Relaxed structures from a DFT study of gaseous BMe2(OH2); name: aquadimethylboron

They can include metastable forms and fragments. An ion may have rearranged or come apart. Learned potentials proposed many of the starting structures.

The neutral form of BMe2(OH2) (1 B, 2 C, 8 H and 1 O atoms, doublet), relaxed in ωB97X-D3(BJ):
12
pbc="F F F"
B -0.061 -0.371 0.262
C 0.258 -0.884 -1.201
H -0.584 -1.488 -1.556
H 0.377 -0.053 -1.914
H 1.147 -1.52 -1.282
C -1.24 0.635 0.586
H -1.194 1.541 -0.038
H -1.297 0.956 1.632
H -2.194 0.146 0.363
O 1.401 0.497 0.753
H 1.276 0.696 1.69
H 2.112 -0.155 0.704

The cation of BMe2(OH2) (1 B, 2 C, 8 H and 1 O atoms, charge +1, singlet), relaxed in ωB97X-D3(BJ):
12
pbc="F F F"
B 0.023 -0.023 -0.032
C -0.507 1.343 -0.5
H -0.448 2.075 0.31
H -1.578 1.226 -0.719
H -0.032 1.762 -1.39
C -0.031 -0.753 1.321
H -0.982 -0.555 1.823
H 0.134 -1.833 1.293
H 0.742 -0.315 1.968
O 0.728 -0.795 -1.106
H 1.084 -1.688 -0.966
H 0.868 -0.445 -2.002

The anion of BMe2(OH2) (1 B, 2 C, 8 H and 1 O atoms, charge -1, singlet), relaxed in ωB97X-D3(BJ):
12
pbc="F F F"
B -0.027 -0.013 0.04
C -0.334 0.404 -1.48
H -0.255 1.507 -1.466
H 0.424 0.049 -2.207
H -1.33 0.168 -1.864
C 1.565 -0.048 0.241
H 2.113 0.701 -0.365
H 1.853 -1.038 -0.158
H 1.928 -0.008 1.271
O -1.925 -0.689 2.399
H -2.757 -0.557 1.933
H -1.254 -0.475 1.655
